Relaxed surfaces of Fe2MnSi (Fm-3m)

Miller indices refer to the conventional cell with roughly a = 5.6 Å. A slab's termination, or an adsorbate's site, needn't be the most stable one. Unless it was free, the lattice is the bulk crystal's, which may come from another functional.

A (110) slab (24 Fe, 12 Mn and 12 Si atoms), relaxed in r2SCAN:
48
Lattice="6.8091 0 0 2.2697 6.4542 0 0 0 24.1081" pbc="T T F"
Fe 1.05 0.793 7.01
Fe 3.49 2.435 7.01
Fe 5.589 4.02 7.01
Fe 8.029 5.662 7.01
Mn 3.405 0 7.07
Mn 1.135 3.227 7.07
Si 5.674 1.614 7.191
Si 3.405 4.841 7.191
Mn 0 0 9.107
Fe 4.531 0.833 9.101
Si 2.27 1.614 9.09
Fe 6.817 2.394 9.101
Mn 4.539 3.227 9.107
Fe 2.261 4.06 9.101
Si 6.809 4.841 9.09
Fe 4.548 5.621 9.101
Mn 3.405 0 11.077
Fe 1.136 0.84 11.071
Si 5.674 1.614 11.076
Fe 3.404 2.388 11.071
Mn 1.135 3.227 11.077
Fe 5.675 4.067 11.071
Si 3.405 4.841 11.076
Fe 7.943 5.615 11.071
Mn 0 0 13.031
Fe 4.54 0.84 13.037
Si 2.27 1.614 13.033
Fe 6.808 2.388 13.037
Mn 4.539 3.227 13.031
Fe 2.271 4.067 13.037
Si 6.809 4.841 13.033
Fe 4.539 5.615 13.037
Mn 3.405 0 15.001
Fe 1.127 0.833 15.008
Si 5.674 1.614 15.018
Fe 3.413 2.394 15.008
Mn 1.135 3.227 15.001
Fe 5.666 4.06 15.008
Si 3.405 4.841 15.018
Fe 7.952 5.621 15.008
Si 2.27 1.614 16.917
Si 6.809 4.841 16.917
Mn 0 0 17.038
Mn 4.539 3.227 17.038
Fe 4.454 0.793 17.098
Fe 6.894 2.435 17.098
Fe 2.185 4.02 17.098
Fe 4.624 5.662 17.098

A (331) slab (32 Fe, 16 Mn and 16 Si atoms, net moment 1.7 μB), relaxed in r2SCAN:
64
Lattice="3.9312 0 0 0 17.1876 0 0 0 24.5076" pbc="T T F"
Mn 0 1.133 7.067
Fe 1.966 16.722 7.306
Fe 0 8.127 7.531
Si 1.966 6.687 7.798
Si 0 15.477 7.797
Fe 1.966 14.109 7.975
Fe 0 5.431 8.092
Mn 1.966 3.953 8.21
Mn 0 12.638 8.332
Fe 1.966 11.23 8.563
Fe 0 2.7 8.78
Si 1.966 1.398 9.039
Si 0 10.015 9.125
Fe 1.966 8.644 9.243
Fe 0 0.101 9.39
Mn 1.966 15.889 9.624
Mn 0 7.211 9.719
Fe 0 14.465 9.936
Fe 1.966 5.798 9.994
Si 1.966 13.139 10.313
Si 0 4.531 10.412
Fe 1.966 3.216 10.696
Fe 0 11.824 10.658
Mn 1.966 10.43 10.931
Mn 0 1.859 11.03
Fe 1.966 0.495 11.269
Fe 0 9.04 11.302
Si 1.966 7.713 11.626
Si 0 16.331 11.586
Fe 1.966 15.015 11.883
Fe 0 6.393 11.986
Mn 0 13.64 12.22
Mn 1.966 5 12.288
Fe 1.966 12.246 12.522
Fe 0 3.625 12.625
Si 1.966 2.308 12.921
Si 0 10.927 12.882
Fe 0 0.957 13.239
Fe 1.966 9.599 13.206
Mn 1.966 16.781 13.478
Mn 0 8.21 13.577
Fe 1.966 6.815 13.85
Fe 0 15.424 13.812
Si 1.966 14.108 14.095
Si 0 5.5 14.195
Fe 0 12.842 14.513
Fe 1.966 4.175 14.572
Mn 1.966 11.429 14.789
Mn 0 2.751 14.884
Fe 1.966 1.351 15.118
Fe 0 9.995 15.265
Si 1.966 8.624 15.382
Si 0 0.054 15.468
Fe 1.966 15.939 15.728
Fe 0 7.409 15.945
Mn 1.966 6.002 16.176
Mn 0 14.687 16.297
Fe 1.966 13.209 16.415
Fe 0 4.531 16.533
Si 1.966 3.162 16.711
Si 0 11.953 16.709
Fe 1.966 10.512 16.977
Fe 0 1.917 17.202
Mn 1.966 0.319 17.44

A (111) slab (8 Fe, 4 Mn and 4 Si atoms, net moment 1.3 μB), relaxed in r2SCAN with the first 6 atoms held:
16
Lattice="3.9312 0 0 -1.9656 3.4046 0 0 0 26.3508" pbc="T T F"
Fe 0 0 11.205
Si 1.966 1.135 11.981
Fe 0 2.27 12.757
Mn 0 0 13.594
Fe 1.966 1.135 14.432
Si 0 2.27 15.208
Mn 1.966 1.135 6.844
Fe 0 2.27 8.011
Si 0 0 8.751
Fe 1.966 1.135 9.41
Mn 0 2.27 10.349
Fe 0 0 15.999
Mn 1.966 1.135 16.791
Fe 0 2.27 17.797
Si 0 0 18.384
Fe 1.966 1.135 19.099

A (100) slab (16 Fe, 8 Mn and 8 Si atoms), relaxed in r2SCAN with the first 16 atoms held:
32
Lattice="3.9312 0 0 0 7.8907 0 0 0 24.0444" pbc="T T F"
Fe 1.966 0.032 9.925
Fe 1.966 3.978 9.925
Fe 0 1.955 9.96
Fe 0 5.9 9.96
Mn 0 0 11.335
Si 1.966 1.973 11.335
Mn 0 3.945 11.335
Si 1.966 5.918 11.335
Fe 0 1.991 12.71
Fe 1.966 3.913 12.745
Fe 0 5.936 12.71
Fe 1.966 7.858 12.745
Mn 1.966 1.959 14.12
Si 0 3.931 14.12
Mn 1.966 5.904 14.12
Si 0 7.877 14.12
Fe 0 1.751 6.932
Fe 0 5.696 6.932
Fe 1.966 0.087 6.976
Fe 1.966 4.032 6.976
Mn 1.966 2.041 8.494
Mn 1.966 5.986 8.494
Si 0 3.897 8.587
Si 0 7.843 8.587
Fe 1.966 0.005 15.523
Fe 1.966 3.95 15.523
Fe 0 1.907 15.558
Fe 0 5.853 15.558
Si 1.966 1.957 16.756
Si 1.966 5.902 16.756
Mn 0 3.853 17.075
Mn 0 7.798 17.075
